Relaxed structures: PtS2 on BiOI

In the stack, the two sheets are strained by up to about 3% to share a cell.

The stack (Bi20I20O20Pt15S30), relaxed in r2SCAN+rVV10:
105
Lattice="12.6588 0 0 0.2456 12.6564 0 0 0 26.199" pbc="T T F"
I 10.772 0.633 7.006
I 6.999 1.898 7.006
I 3.226 3.164 7.006
I 12.112 4.43 7.006
I 8.338 5.695 7.006
I 4.566 6.961 7.006
I 0.793 8.226 7.006
I 9.678 9.492 7.006
I 5.905 10.758 7.006
I 2.133 12.023 7.006
Bi 4.442 0.632 8.858
Bi 0.67 1.898 8.859
Bi 9.556 3.164 8.859
Bi 5.783 4.43 8.858
Bi 2.009 5.695 8.859
Bi 10.895 6.961 8.859
Bi 7.123 8.227 8.859
Bi 3.348 9.492 8.858
Bi 12.235 10.758 8.859
Bi 8.462 12.023 8.859
O 0 0 10.071
O 6.328 -0.001 10.086
O 2.557 1.266 10.086
O 8.885 1.266 10.071
O 5.113 2.531 10.072
O 11.442 2.531 10.083
O 1.34 3.797 10.071
O 7.668 3.795 10.086
O 3.897 5.062 10.086
O 10.225 5.063 10.071
O 0.123 6.33 10.084
O 6.451 6.327 10.072
O 2.68 7.594 10.071
O 9.008 7.592 10.085
O 5.235 8.859 10.087
O 11.565 8.859 10.071
O 1.463 10.127 10.085
O 7.791 10.124 10.071
O 4.02 11.391 10.072
O 10.349 11.389 10.084
Bi 10.773 0.634 11.298
Bi 6.998 1.9 11.297
Bi 3.227 3.162 11.297
Bi 12.111 4.428 11.299
Bi 8.339 5.698 11.297
Bi 4.566 6.961 11.296
Bi 0.791 8.223 11.299
Bi 9.68 9.495 11.298
Bi 5.904 10.759 11.296
Bi 2.132 12.02 11.298
I 0.661 1.902 13.148
I 9.565 3.162 13.146
I 2.003 5.705 13.145
I 7.124 8.214 13.146
I 3.347 9.503 13.15
I 8.469 12.015 13.141
I 4.442 0.636 13.156
I 5.781 4.423 13.155
I 10.9 6.961 13.153
I 12.23 10.758 13.154
S 11.018 0.741 16.691
S 1.761 1.584 16.703
S 5.144 2.429 16.699
S 8.53 3.273 16.708
S 11.929 4.118 16.69
S 2.666 4.955 16.706
S 6.055 5.809 16.706
S 9.441 6.647 16.698
S 0.182 7.493 16.692
S 3.574 8.328 16.707
S 6.962 9.188 16.709
S 10.352 10.022 16.692
S 1.096 10.866 16.699
S 4.482 11.706 16.7
S 7.867 12.559 16.711
Pt 0.311 0.17 17.95
Pt 10.486 2.702 17.948
Pt 11.395 6.077 17.946
Pt 12.305 9.452 17.947
Pt 9.822 11.983 17.95
Pt 3.703 1.013 17.954
Pt 7.091 1.859 17.96
Pt 1.219 3.544 17.952
Pt 4.612 4.389 17.956
Pt 8.003 5.234 17.958
Pt 2.128 6.919 17.954
Pt 5.522 7.765 17.959
Pt 8.913 8.609 17.953
Pt 3.039 10.294 17.955
Pt 6.429 11.141 17.961
S 5.65 0.444 19.213
S 9.046 1.286 19.206
S 12.434 2.13 19.205
S 3.168 2.973 19.207
S 6.561 3.819 19.212
S 9.956 4.662 19.205
S 0.682 5.504 19.205
S 4.078 6.348 19.209
S 7.472 7.195 19.21
S 10.863 8.036 19.204
S 1.592 8.879 19.206
S 4.987 9.724 19.212
S 8.381 10.569 19.208
S 11.772 11.411 19.203
S 2.504 12.255 19.207
